Relaxed structures from a DFT study of a Si dangling bond (backed by one Ge, one O and one Si) near the interface of HfO2/SiO2 on Si0.5Ge0.5(001) strained to Si

They can include metastable forms and reference structures, such as a clean host or a free molecule. Learned potentials proposed many of the starting structures, and made any amorphous part.

A reaction's end (Ge40H5Hf33O131Si82, net moment 1 μB), relaxed in r2SCAN:
291
Lattice="10.8885 0 0 0 10.8885 0 1.0953 -0.3708 38.3968" pbc="T T T"
O 2.844 2.744 -0.003
O 8.309 8.121 0.044
Si 9.459 9.267 0.136
Si 4.033 3.857 0.158
Si 1.968 7.049 0.24
Si 4.032 9.432 0.219
Si 1.594 1.735 0.265
Si 7.211 6.963 0.339
Si 7.483 1.803 0.424
Si 9.116 3.611 0.429
Si 0.2 8.103 1.432
Si 2.83 0.086 1.486
Si 5.644 2.745 1.535
Ge 5.599 8.22 1.521
Si 8.475 0.039 1.565
Si 3.026 5.484 1.571
Ge 0.07 2.791 1.669
Si 8.306 5.406 1.671
Si 4.25 1.376 2.9
Si 9.758 6.786 2.927
Ge 1.537 9.512 2.877
Ge 7.011 9.597 2.933
Ge 1.549 4.192 2.968
Ge 4.317 6.836 3.021
Ge 9.748 1.314 3.102
Ge 6.927 4.085 3.055
Si 5.579 0.02 4.332
Si 2.911 2.74 4.293
Si 2.92 8.219 4.344
Si 8.38 8.165 4.283
Si 8.354 2.731 4.409
Si 0.167 5.486 4.395
Ge 0.253 10.834 4.444
Ge 5.632 5.478 4.488
Ge 6.972 1.354 5.748
Ge 1.567 6.842 5.742
Ge 1.61 1.408 5.792
Ge 4.185 4.084 5.787
Si 9.72 4.095 5.776
Ge 7.064 6.872 5.813
Si 4.268 9.55 5.761
Ge 9.668 9.498 5.779
Si 2.948 0.018 7.177
Si 8.347 0.022 7.159
Ge 5.609 2.728 7.175
Si 11.054 2.731 7.171
Si 8.395 5.448 7.18
Si 2.896 5.499 7.177
Si 5.612 8.197 7.174
Ge 11.07 8.158 7.195
Ge 4.26 1.373 8.626
Si 9.691 1.364 8.55
Ge 1.555 4.109 8.553
Ge 6.997 4.11 8.577
Si 4.267 6.819 8.559
Ge 9.697 6.804 8.632
Ge 7.015 9.543 8.57
Ge 1.561 9.561 8.579
Si 11 -0.015 9.941
Ge 5.668 0.012 10.033
Si 8.335 2.696 9.952
Si 2.939 2.809 9.98
Ge 11.084 5.435 10.037
Si 5.598 5.458 9.955
Si 2.939 8.181 9.95
Si 8.362 8.208 10.01
Ge 1.538 1.367 11.219
Ge 6.955 6.826 11.35
Si 4.308 4.128 11.409
Ge 9.625 4.066 11.381
Ge 1.591 6.863 11.396
Ge 4.277 9.508 11.414
Si 9.687 9.551 11.428
Ge 7.028 1.386 11.483
Si 2.915 0.098 12.643
Ge 11.021 2.618 12.686
Si 5.618 2.755 12.849
Si 2.989 5.521 12.768
Si 8.302 5.492 12.755
Si 11.063 8.201 12.782
Si 8.32 -0.06 12.903
Ge 5.638 8.136 12.911
Ge 1.556 4.063 13.939
Ge 1.617 9.613 14.039
Si 4.239 1.337 14.146
Si 9.674 6.839 14.114
Ge 6.992 4.141 14.238
Ge 9.716 1.285 14.263
Ge 7.012 9.509 14.474
Ge 3.984 6.69 14.668
Si 10.91 5.234 15.247
Si 2.622 2.532 15.358
Si 0.531 0.2 15.508
Si 8.699 3.025 15.47
Si 3.269 8.83 15.55
Si 5.054 10.465 15.507
Si 5.908 5.738 15.647
H 3.11 5.873 15.682
Si 8.278 7.844 15.762
O 1.548 1.418 15.898
O 9.84 4.141 15.906
O 7.094 6.771 16.065
O 0.962 5.995 16.344
O 3.067 3.308 16.718
O 8.097 2.335 16.819
H 5.311 0.064 16.894
O 11.187 10.305 16.935
O 2.507 8.77 17.031
O 5.317 5.263 17.08
H 0.584 6.196 17.206
O 8.95 8.06 17.262
Si 1.283 9.414 17.888
Si 2.603 3.384 18.266
Si 7.882 2.695 18.377
O 1.076 3.967 18.416
O 10.097 5.932 18.378
O 6.446 3.421 18.512
Si 5.347 4.601 18.53
Si 9.796 7.529 18.548
O 11.239 8.263 18.553
O 9.241 3.485 18.832
O 2.697 1.905 18.892
O 3.816 4.237 18.956
Si 10.527 4.478 19.015
O 1.942 10.28 19.08
O 7.641 1.363 19.229
O 5.949 5.594 19.663
Si 2.082 0.795 19.875
O 9.018 7.769 19.974
O 0.584 1.329 20.244
O 6.724 10.037 20.32
Si 7.599 0.506 20.586
O 10.755 4.717 20.583
O 9.181 0.212 20.865
O 2.959 0.614 21.214
Si 6.417 5.181 21.164
Si 10.437 1.035 21.425
O 7.862 4.519 21.423
Si 9.225 7.997 21.577
Hf 6.035 8.784 21.653
O 5.313 4.145 21.788
O 7.09 1.224 21.936
O 6.424 6.653 21.869
O 10.403 8.947 21.942
O 3.29 5.755 22.007
Hf 9.741 4.458 22.193
O 4.181 8.227 22.219
O 10.066 2.412 22.272
O 9.347 6.577 22.41
O 7.891 8.572 22.411
O 2.867 3.15 22.518
Si 3.917 4.362 22.54
O 1.585 7.691 22.495
O 11.128 0.286 22.686
Si 3.049 7.183 22.713
O 5.437 10.271 22.902
Hf 3.166 1.039 23.131
O 11.325 4.823 23.494
Hf 0.735 9.231 23.471
O 2.629 9.952 23.625
Hf 7.62 6.641 23.685
Hf 6.61 0.86 23.84
O 4.929 1.956 23.906
O 1.625 1.819 24.1
O 3.874 4.597 24.197
O 6.505 5.008 24.159
Hf 10.472 1.538 24.316
O 8.44 1.978 24.334
O 8.895 4.868 24.294
O 3.385 7.207 24.387
O 5.917 7.62 24.384
Hf 1.877 3.834 24.521
Hf 4.479 9.199 24.462
O 11.503 7.826 25.005
Hf 10.468 6.034 25.083
O 8.775 7.457 25.131
O 10.666 10.591 25.071
O 6.258 10.161 25.212
Hf 5.075 5.925 25.323
O 3.749 0.34 25.392
Hf 7.534 3.603 25.35
O 11.025 3.082 25.603
O 1.417 5.482 25.817
O 6.609 1.677 25.866
Hf 4.574 2.2 26.049
O 2.75 3.014 26.245
O 5.622 4.012 26.27
Hf 2.197 7.32 26.351
O 3.754 8.779 26.366
O 6.738 6.272 26.657
O 3.799 6.027 26.847
O 8.635 9.769 26.856
O 9.822 5.992 26.953
Hf 6.853 -0.241 27.079
Hf 8.333 7.589 27.124
Hf 10.554 10.414 27.128
O 1.485 0.774 27.178
O 8.031 3.757 27.239
O 1.318 9.12 27.205
Hf 3.053 10.478 27.239
O 9.953 1.448 27.358
Hf 0.973 2.714 27.499
O 4.724 0.896 27.682
O 6.523 8.821 27.882
Hf 6.544 4.916 28.227
O 1.987 6.909 28.41
O 10.008 7.949 28.354
O 7.297 1.134 28.514
O 10.421 3.91 28.537
Hf 8.91 2.49 28.707
O 2.27 3.796 28.656
O 4.936 3.674 28.791
Hf 3.417 5.471 28.83
O 8.055 6.174 28.884
Hf 9.986 5.85 29.089
O 5.262 6.39 29.18
O 2.803 9.726 29.201
O 10.653 10.335 29.207
Hf 0.869 8.51 29.313
Hf 5.631 1.881 29.532
O 0.958 1.866 29.673
O 7.332 3.466 29.732
Hf 5.798 8.331 29.715
O 5.446 10.489 29.99
O 3.761 1.508 30.222
O 11.103 6.933 30.445
Hf 2.389 2.968 30.531
O 9.31 1.879 30.602
O 2.943 5.112 30.715
O 7.415 8.205 30.691
Hf 10.932 0.489 30.917
Hf 3.644 10.366 30.851
O 9.566 4.668 31.062
O 4.435 8.47 31.213
O 0.945 9.359 31.22
O 5.879 2.507 31.565
Hf 7.958 3.241 31.723
O 1.978 0.856 31.926
O 1.083 3.688 31.976
Si 10.604 4.502 32.28
Si 7.739 8.4 32.261
O 3.526 3.375 32.402
O 7.102 4.926 32.397
O 9.199 7.837 32.529
Hf 11.191 7.866 32.474
O 9.908 0.091 32.604
O 2.42 7.211 32.586
O 7.489 9.948 32.633
Si 4.86 2.599 32.841
Hf 2.54 5.182 32.788
O 7.829 1.7 32.95
O 11.26 5.81 32.951
O 3.241 9.835 33.022
O 6.526 7.587 33.075
Si 8.433 0.242 33.244
O 4.292 1.112 33.207
Si 2.778 0.473 33.315
O 4.75 5.94 33.264
Hf 4.083 7.949 33.282
O 9.782 3.576 33.372
Si 6.4 5.934 33.412
O 5.465 3.32 34.173
O 11.22 8.722 34.261
O 1.948 0.773 34.629
O 2.464 5.193 34.747
O 7.21 5.837 34.825
O 8.283 0.06 34.867
Si 10.002 3.428 35.036
O 3.444 7.61 35.139
O 11.527 2.874 35.379
O 3.506 2.54 35.644
O 8.802 2.508 35.569
O 9.669 4.913 35.565
O 9.283 7.464 35.566
Si 5.133 2.797 35.7
Si 10.78 8.137 35.692
O 6.211 1.563 35.831
Si 1.976 1.951 35.754
Si 8.517 6.052 35.78
Si 2.466 6.448 35.765
Si 7.824 1.238 35.872
O 11.848 6.977 36.051
O 5.466 3.794 36.949
O 10.838 9.215 36.938
O 1.886 1.25 37.211
O 2.888 5.876 37.228
O 7.911 5.953 37.283
O 8.157 0.776 37.373
H 5.732 9.61 37.372
H 10.688 3.655 37.492
O 4.005 7.943 38.199

A reaction's end (Ge40H5Hf33O131Si82, net moment 1 μB), relaxed in r2SCAN:
291
Lattice="10.8885 0 0 0 10.8885 0 1.0953 -0.3708 38.3968" pbc="T T T"
O 2.852 2.726 0.046
O 8.316 8.105 0.086
Si 9.466 9.252 0.124
Si 4.038 3.843 0.156
Si 1.972 7.028 0.219
Si 4.042 9.419 0.217
Si 1.595 1.718 0.266
Si 7.215 6.943 0.335
Si 7.487 1.785 0.41
Si 9.125 3.597 0.428
Si 0.208 8.085 1.428
Si 2.837 0.07 1.493
Si 5.653 2.729 1.539
Ge 5.606 8.205 1.526
Si 8.48 0.024 1.562
Si 3.025 5.468 1.572
Ge 0.072 2.775 1.678
Si 8.311 5.385 1.678
Si 4.26 1.358 2.9
Si 9.767 6.768 2.923
Ge 1.543 9.49 2.874
Ge 7.02 9.58 2.931
Ge 1.555 4.174 2.969
Ge 4.317 6.821 3.015
Ge 9.75 1.296 3.102
Ge 6.932 4.066 3.059
Si 5.588 0 4.337
Si 2.918 2.72 4.299
Si 8.387 8.145 4.287
Si 8.36 2.712 4.423
Si 0.171 5.465 4.4
Si 2.924 8.201 4.357
Ge 0.259 10.814 4.447
Ge 5.633 5.463 4.492
Ge 1.574 6.814 5.748
Ge 6.982 1.327 5.753
Ge 1.617 1.384 5.795
Ge 4.193 4.066 5.789
Si 9.729 4.074 5.784
Ge 7.069 6.851 5.814
Si 4.279 9.529 5.766
Ge 9.679 9.476 5.779
Si 2.957 -0.006 7.188
Si 8.357 -0.006 7.175
Ge 5.622 2.712 7.181
Si 11.064 2.707 7.184
Si 8.399 5.425 7.192
Si 2.904 5.474 7.198
Ge 11.078 8.134 7.208
Si 5.621 8.173 7.187
Si 9.703 1.339 8.558
Ge 4.275 1.357 8.622
Ge 1.561 4.083 8.57
Ge 7.005 4.087 8.589
Si 4.282 6.791 8.574
Ge 9.702 6.781 8.638
Ge 1.575 9.53 8.587
Ge 7.025 9.512 8.583
Ge 5.681 0.002 10.042
Si 11.01 -0.048 9.951
Si 8.346 2.672 9.966
Si 2.96 2.785 10.001
Si 5.609 5.429 9.986
Si 2.952 8.151 9.97
Si 8.363 8.169 10.041
Ge 11.088 5.415 10.06
Ge 1.565 1.325 11.211
Ge 9.624 4.045 11.396
Si 4.326 4.096 11.446
Ge 1.603 6.832 11.417
Ge 6.977 6.774 11.39
Ge 4.308 9.486 11.405
Si 9.697 9.518 11.436
Ge 7.042 1.37 11.496
Si 2.93 0.058 12.66
Ge 11.055 2.596 12.674
Si 8.297 5.426 12.841
Si 2.996 5.492 12.809
Si 11.061 8.159 12.801
Si 8.343 -0.076 12.906
Si 5.645 2.728 12.896
Ge 5.672 8.138 12.919
Ge 1.573 4.026 13.945
Ge 1.625 9.568 14.037
Si 4.255 1.293 14.159
Ge 9.76 1.262 14.228
Si 9.694 6.793 14.152
Ge 6.982 4.085 14.363
Ge 4.204 6.854 14.387
Ge 7.037 9.501 14.464
Si 10.965 5.2 15.29
Si 2.637 2.498 15.366
Si 0.547 0.161 15.509
Si 8.765 2.945 15.525
Si 5.069 10.423 15.521
Si 3.272 8.773 15.551
Si 5.836 5.754 15.689
Si 8.269 7.813 15.762
O 1.563 1.379 15.873
O 9.896 4.09 15.909
O 7.067 6.758 16.045
O 1.141 5.931 16.289
O 3.058 3.298 16.703
H 5.33 0.015 16.906
O 8.3 2.128 16.851
O 11.208 10.262 16.917
O 2.52 8.724 17.018
O 5.109 5.46 17.101
H 0.85 6.274 17.142
O 8.964 8.061 17.221
O 6.46 3.48 17.944
Si 1.302 9.381 17.895
Si 7.857 2.723 18.309
Si 2.59 3.345 18.266
O 10.121 5.913 18.258
O 1.072 3.951 18.403
Si 5.344 4.561 18.429
Si 9.81 7.491 18.505
O 11.264 8.205 18.498
O 2.65 1.849 18.838
O 9.192 3.542 18.772
O 3.851 4.139 18.933
Si 10.511 4.487 18.984
O 1.931 10.253 19.081
O 7.413 1.623 19.365
O 6.093 5.303 19.629
H 5.493 7.931 19.635
Si 2.041 0.781 19.882
O 9.026 7.727 19.904
O 11.427 1.315 20.209
O 6.618 10.224 20.396
O 10.712 4.757 20.54
Si 7.505 0.649 20.661
O 9.104 0.338 20.777
O 2.894 0.64 21.22
Si 6.414 5.051 21.192
Hf 5.924 8.602 21.272
Si 10.383 1.07 21.403
O 7.858 4.424 21.494
Si 9.177 7.991 21.517
O 5.269 4.07 21.808
O 6.352 6.547 21.825
O 10.34 8.956 21.895
O 7.09 1.339 22.045
O 3.357 5.827 21.99
Hf 9.745 4.487 22.204
O 7.771 8.505 22.218
O 10.072 2.453 22.258
O 4.227 8.335 22.326
O 9.319 6.584 22.368
O 1.62 7.775 22.421
O 2.826 3.199 22.531
Si 3.892 4.397 22.56
O 11.019 0.288 22.667
Si 3.065 7.241 22.714
O 5.03 -0.22 22.994
Hf 3.237 1.031 23.141
Hf 0.69 9.254 23.44
O 11.327 4.861 23.488
Hf 7.569 6.69 23.633
O 2.534 10.007 23.7
Hf 6.479 0.94 23.882
O 4.888 2.171 24.04
O 1.603 1.818 24.102
O 3.824 4.672 24.204
O 6.488 5.049 24.154
Hf 10.454 1.557 24.303
O 8.881 4.896 24.275
O 8.431 2.042 24.379
O 3.352 7.239 24.38
O 5.903 7.633 24.405
Hf 4.49 9.258 24.404
Hf 1.862 3.825 24.511
O 11.474 7.837 24.96
Hf 10.446 6.047 25.074
O 8.741 7.472 25.106
O 6.303 10.153 25.136
O 10.63 10.608 25.067
Hf 7.53 3.641 25.335
Hf 5.059 5.965 25.32
O 3.765 0.412 25.439
O 10.998 3.118 25.6
O 1.387 5.511 25.823
O 6.583 1.682 25.921
Hf 4.554 2.27 26.136
O 2.713 3.055 26.266
O 5.62 4.069 26.28
Hf 2.177 7.352 26.309
O 3.727 8.816 26.32
O 6.715 6.3 26.68
O 3.776 6.064 26.846
O 9.776 6.005 26.944
O 8.614 9.773 26.864
Hf 6.83 -0.221 27.039
Hf 8.304 7.599 27.099
Hf 10.534 10.433 27.106
O 1.462 0.794 27.186
O 8.008 3.762 27.246
O 1.284 9.129 27.189
Hf 3.04 10.495 27.21
O 9.937 1.466 27.358
Hf 0.94 2.735 27.476
O 4.721 0.868 27.729
O 6.476 8.846 27.875
Hf 6.51 4.912 28.213
O 1.953 6.923 28.399
O 9.982 7.946 28.358
O 7.293 1.103 28.529
O 10.391 3.918 28.545
Hf 8.877 2.494 28.694
O 4.912 3.613 28.74
O 2.233 3.815 28.666
Hf 3.367 5.498 28.804
O 8.026 6.166 28.896
Hf 9.953 5.863 29.071
O 5.225 6.38 29.185
O 2.789 9.713 29.181
O 10.632 10.341 29.206
Hf 0.845 8.518 29.291
Hf 5.614 1.841 29.529
O 0.942 1.872 29.696
O 7.294 3.451 29.738
Hf 5.772 8.33 29.697
O 5.417 10.478 30.032
O 3.739 1.497 30.248
Hf 2.383 2.972 30.52
O 11.077 6.943 30.451
O 9.285 1.88 30.606
O 2.945 5.122 30.716
O 7.387 8.211 30.687
Hf 3.597 10.35 30.839
Hf 10.91 0.496 30.902
O 9.537 4.659 31.084
O 4.405 8.45 31.213
O 0.954 9.363 31.211
O 5.864 2.491 31.581
Hf 7.936 3.232 31.705
O 1.959 0.85 31.95
O 1.075 3.699 31.971
Si 10.59 4.5 32.284
Si 7.72 8.41 32.251
O 3.513 3.379 32.412
O 7.096 4.918 32.413
Hf 11.174 7.865 32.438
O 9.181 7.855 32.533
O 9.898 0.084 32.607
O 2.4 7.213 32.594
O 7.467 9.956 32.637
Si 4.843 2.598 32.845
Hf 2.521 5.184 32.763
O 7.828 1.711 32.98
O 11.24 5.812 32.956
O 3.242 9.835 33.04
O 6.518 7.589 33.079
Si 8.424 0.243 33.238
Si 2.768 0.469 33.324
O 4.273 1.129 33.265
O 4.744 5.94 33.273
Hf 4.075 7.948 33.257
O 9.8 3.565 33.396
Si 6.391 5.938 33.409
O 5.451 3.324 34.185
O 11.22 8.704 34.258
O 1.944 0.762 34.652
O 2.451 5.183 34.742
O 7.202 5.84 34.834
O 8.281 0.052 34.87
Si 10.006 3.421 35.042
O 3.444 7.608 35.146
O 11.526 2.869 35.423
O 8.815 2.5 35.607
O 9.665 4.9 35.594
O 9.284 7.454 35.593
O 3.503 2.534 35.694
Si 5.128 2.791 35.695
Si 2.469 6.442 35.742
Si 10.787 8.12 35.678
Si 1.974 1.942 35.762
Si 8.512 6.042 35.773
Si 7.825 1.233 35.863
O 6.213 1.565 35.852
O 11.855 6.974 36.081
O 10.832 9.203 36.94
O 5.463 3.783 36.963
O 1.884 1.236 37.23
O 2.898 5.861 37.218
O 7.907 5.944 37.29
O 8.148 0.757 37.376
H 5.744 9.599 37.375
H 10.717 3.665 37.509
O 4.016 7.927 38.221

A reaction's end (Ge40H5Hf33O131Si82, net moment 1 μB), relaxed in r2SCAN:
291
Lattice="10.8885 0 0 0 10.8885 0 1.0953 -0.3708 38.3968" pbc="T T T"
O 8.326 8.124 0.04
Si 9.475 9.272 0.143
Si 4.046 3.861 0.164
Si 4.048 9.439 0.233
Si 1.608 1.741 0.273
Si 7.226 6.969 0.349
Si 1.985 7.057 0.251
Si 7.498 1.81 0.435
Si 9.131 3.62 0.439
Si 0.216 8.112 1.445
Si 2.844 0.094 1.499
Si 5.658 2.754 1.547
Ge 5.618 8.229 1.535
Si 8.494 0.046 1.574
Si 3.043 5.49 1.581
Ge 0.088 2.802 1.678
Si 8.322 5.415 1.684
Si 4.265 1.386 2.914
Si 9.774 6.796 2.943
Ge 1.552 9.523 2.892
Ge 7.033 9.607 2.947
Ge 1.566 4.202 2.983
Ge 4.334 6.844 3.033
Ge 9.766 1.324 3.113
Ge 6.941 4.095 3.07
Si 5.597 0.03 4.344
Si 2.929 2.751 4.31
Si 8.4 8.177 4.301
Si 8.371 2.741 4.421
Si 0.184 5.497 4.413
Si 2.938 8.23 4.356
Ge 0.271 -0.04 4.461
Ge 5.65 5.492 4.505
Ge 1.629 1.421 5.814
Ge 6.99 1.365 5.763
Ge 4.202 4.098 5.806
Si 9.733 4.107 5.794
Ge 1.587 6.854 5.763
Ge 7.08 6.888 5.835
Ge 9.687 9.512 5.799
Si 4.285 9.56 5.775
Si 2.973 0.028 7.194
Si 8.363 0.035 7.179
Ge 5.629 2.746 7.19
Si 11.066 2.744 7.192
Si 2.917 5.513 7.202
Si 8.41 5.459 7.204
Si 5.623 8.21 7.198
Ge 11.09 8.173 7.216
Ge 4.281 1.392 8.638
Si 9.701 1.384 8.572
Ge 1.567 4.127 8.574
Ge 7.009 4.127 8.606
Si 4.287 6.831 8.594
Ge 9.707 6.825 8.65
Ge 1.587 9.575 8.6
Ge 7.025 9.561 8.589
Si 11.007 -0.008 9.946
Ge 5.687 0.042 10.047
Si 8.346 2.712 9.976
Si 2.96 2.825 9.99
Si 5.613 5.466 10
Si 2.964 8.198 9.977
Si 8.367 8.221 10.027
Ge 11.095 5.46 10.053
Ge 1.562 1.371 11.214
Ge 9.632 4.094 11.397
Ge 6.988 6.835 11.399
Ge 1.599 6.885 11.424
Ge 4.313 9.533 11.425
Si 9.671 9.588 11.433
Ge 7.042 1.411 11.519
Si 4.317 4.125 11.452
Si 2.938 0.11 12.644
Ge 11.035 2.629 12.661
Si 2.992 5.531 12.797
Si 8.322 5.485 12.818
Si 11.049 8.242 12.777
Si 8.338 -0.041 12.929
Si 5.617 2.763 12.903
Ge 5.676 8.199 12.929
Ge 1.575 4.051 13.944
Ge 1.604 9.654 14.026
Si 4.225 1.333 14.182
Si 9.665 6.918 14.156
Ge 9.734 1.327 14.251
Ge 6.974 4.161 14.317
Ge 4.192 6.897 14.371
Ge 7.015 9.574 14.508
Si 10.869 5.228 15.143
Si 2.618 2.525 15.37
Si 0.521 0.229 15.503
Si 8.73 3.044 15.483
Si 3.208 8.779 15.515
Si 4.977 10.426 15.528
Si 5.83 5.795 15.648
Si 8.223 7.88 15.776
O 1.527 1.445 15.949
O 9.872 4.187 15.951
O 7.027 6.816 16.09
O 1.033 5.95 16.441
H 1.384 6.87 16.561
O 3.055 3.346 16.72
O 8.215 2.281 16.835
H 5.241 0.009 16.921
O 2.261 8.461 16.932
O 11.165 10.295 16.914
O 5.139 5.405 17.077
H 1.208 5.364 17.231
O 8.902 8.087 17.277
Si 1.222 9.364 17.853
Si 2.622 3.395 18.271
O 6.513 3.557 18.299
O 1.119 4.151 18.346
Si 7.901 2.728 18.35
O 10.019 5.942 18.392
Si 5.347 4.658 18.478
Si 9.728 7.535 18.559
O 11.158 8.297 18.615
O 9.28 3.468 18.848
O 2.598 1.93 18.899
O 2.031 10.25 18.944
O 3.855 4.195 18.972
Si 10.506 4.526 19.025
O 7.525 1.475 19.273
O 5.949 5.602 19.647
Si 2.06 0.731 19.828
O 8.939 7.768 19.98
O 11.426 1.184 20.191
O 6.66 10.075 20.314
Si 7.531 0.545 20.584
O 10.791 4.715 20.584
O 9.111 0.219 20.829
Si 6.418 5.189 21.147
O 2.931 0.571 21.172
Si 10.392 0.998 21.396
O 7.864 4.519 21.382
Si 9.194 7.998 21.574
Hf 6.017 8.794 21.647
O 5.319 4.151 21.773
O 6.425 6.657 21.858
O 10.394 8.931 21.911
O 7.049 1.241 21.953
O 3.279 5.745 21.99
O 10.06 2.402 22.217
Hf 9.733 4.448 22.182
O 4.171 8.215 22.197
O 9.325 6.573 22.402
O 7.872 8.588 22.418
O 2.882 3.129 22.483
Si 3.917 4.353 22.521
O 1.575 7.681 22.478
O 11.065 0.262 22.674
Si 3.04 7.172 22.699
O 5.403 10.274 22.902
Hf 3.169 1.02 23.095
O 11.316 4.803 23.478
Hf 0.718 9.215 23.455
O 2.608 9.945 23.604
Hf 7.605 6.64 23.685
Hf 6.598 0.847 23.852
O 4.915 1.944 23.907
O 1.619 1.8 24.052
O 6.499 5.002 24.148
O 3.864 4.587 24.177
Hf 10.464 1.522 24.298
O 8.436 1.97 24.32
O 8.888 4.854 24.276
O 3.373 7.198 24.372
O 5.9 7.612 24.379
Hf 1.872 3.814 24.504
Hf 4.459 9.192 24.464
O 11.492 7.813 24.991
Hf 10.459 6.019 25.074
O 8.768 7.447 25.126
O 10.667 10.586 25.068
O 6.247 10.144 25.213
Hf 7.524 3.593 25.343
Hf 5.063 5.911 25.315
O 3.739 0.315 25.384
O 11.029 3.058 25.586
O 1.41 5.466 25.797
O 6.606 1.666 25.859
Hf 4.564 2.182 26.044
O 2.742 2.997 26.225
O 5.61 3.997 26.254
Hf 2.184 7.304 26.346
O 3.742 8.759 26.362
O 6.732 6.258 26.646
O 3.787 6.012 26.837
O 9.821 5.983 26.944
O 8.629 9.761 26.851
Hf 6.844 -0.255 27.082
Hf 8.328 7.578 27.122
Hf 10.548 10.407 27.127
O 1.484 0.763 27.178
O 8.024 3.746 27.229
O 1.308 9.107 27.2
Hf 3.045 10.461 27.24
O 9.952 1.441 27.358
Hf 0.969 2.703 27.494
O 4.721 0.877 27.673
O 6.522 8.806 27.88
Hf 6.541 4.906 28.222
O 1.976 6.893 28.401
O 10.001 7.938 28.351
O 7.293 1.127 28.509
O 10.418 3.902 28.528
O 2.273 3.78 28.646
Hf 8.906 2.483 28.707
O 4.937 3.661 28.782
Hf 3.412 5.46 28.828
O 8.052 6.166 28.876
Hf 9.985 5.842 29.088
O 5.257 6.38 29.172
O 2.798 9.712 29.199
O 10.649 10.324 29.204
Hf 0.863 8.501 29.312
Hf 5.63 1.873 29.534
O 0.955 1.858 29.67
O 7.333 3.463 29.728
Hf 5.797 8.32 29.718
O 5.444 10.478 29.983
O 3.76 1.499 30.216
O 11.101 6.925 30.441
Hf 2.387 2.96 30.531
O 9.309 1.871 30.597
O 2.936 5.102 30.709
O 7.415 8.198 30.693
Hf 3.641 10.356 30.85
Hf 10.931 0.481 30.917
O 9.57 4.661 31.057
O 4.434 8.462 31.21
O 0.943 9.352 31.217
O 5.879 2.502 31.561
Hf 7.959 3.237 31.726
O 1.978 0.85 31.924
O 1.084 3.679 31.976
Si 10.606 4.495 32.279
Si 7.742 8.394 32.264
O 3.53 3.37 32.397
O 7.105 4.922 32.399
O 9.203 7.83 32.526
Hf 11.195 7.86 32.48
O 9.91 0.089 32.604
O 2.425 7.203 32.585
O 7.495 9.942 32.636
Si 4.863 2.594 32.842
Hf 2.544 5.175 32.794
O 7.83 1.694 32.946
O 11.265 5.803 32.947
O 3.24 9.829 33.017
O 6.529 7.582 33.077
Si 8.435 0.238 33.25
O 4.294 1.105 33.198
Si 2.779 0.468 33.315
O 4.754 5.935 33.266
Hf 4.086 7.943 33.288
O 9.782 3.574 33.37
Si 6.405 5.929 33.419
O 5.469 3.313 34.172
O 11.222 8.719 34.261
O 1.954 0.771 34.63
O 2.47 5.195 34.75
O 7.215 5.834 34.83
O 8.287 0.061 34.871
Si 10.007 3.427 35.039
O 3.446 7.61 35.139
O 11.533 2.871 35.376
O 3.511 2.539 35.639
O 8.805 2.508 35.566
O 9.675 4.913 35.562
O 9.287 7.465 35.565
Si 5.139 2.795 35.705
Si 10.784 8.138 35.698
O 6.217 1.561 35.832
Si 1.983 1.949 35.759
Si 8.523 6.052 35.788
Si 2.471 6.448 35.773
Si 7.83 1.239 35.881
O 11.85 6.973 36.047
O 5.475 3.796 36.948
O 10.85 9.216 36.939
O 1.897 1.252 37.216
O 2.897 5.886 37.235
O 7.923 5.956 37.292
O 8.168 0.785 37.381
H 5.747 9.618 37.386
H 10.696 3.662 37.498
O 4.025 7.948 38.204
O 3.954 2.378 38.389
